Relaxed crystal structures

Ir2ZnGe3 (Pn-3m), relaxed in r2SCAN:
{"group": "Pn-3m", "origin": 2, "cell": {"a": 5.879}, "sites": [["Zn", "2a", 0.25, 0.25, 0.25], ["Ir", "4b", 0, 0, 0], ["Ge", "6d", 0.25, 0.75, 0.75]]}

MgPdZnGe (F-43m), relaxed in r2SCAN:
{"group": "F-43m", "cell": {"a": 6.321}, "sites": [["Ge", "4a", 0, 0, 0], ["Mg", "4b", 0.5, 0.5, 0.5], ["Pd", "4c", 0.25, 0.25, 0.25], ["Zn", "4d", 0.75, 0.75, 0.75]]}

YZn2Ge2 (I4/mmm), relaxed in r2SCAN:
{"group": "I4/mmm", "cell": {"a": 4.028, "c": 11.439}, "sites": [["Y", "2a", 0, 0, 0], ["Zn", "4d", 0, 0.5, 0.25], ["Ge", "4e", 0, 0, 0.3885]]}

PdGe (Pm-3m), relaxed in PBEsol:
{"group": "Pm-3m", "cell": {"a": 3.12}, "sites": [["Pd", "1a", 0, 0, 0], ["Ge", "1b", 0.5, 0.5, 0.5]]}

PdGe (Pm-3m), relaxed in r2SCAN:
{"group": "Pm-3m", "cell": {"a": 3.141}, "sites": [["Pd", "1a", 0, 0, 0], ["Ge", "1b", 0.5, 0.5, 0.5]]}
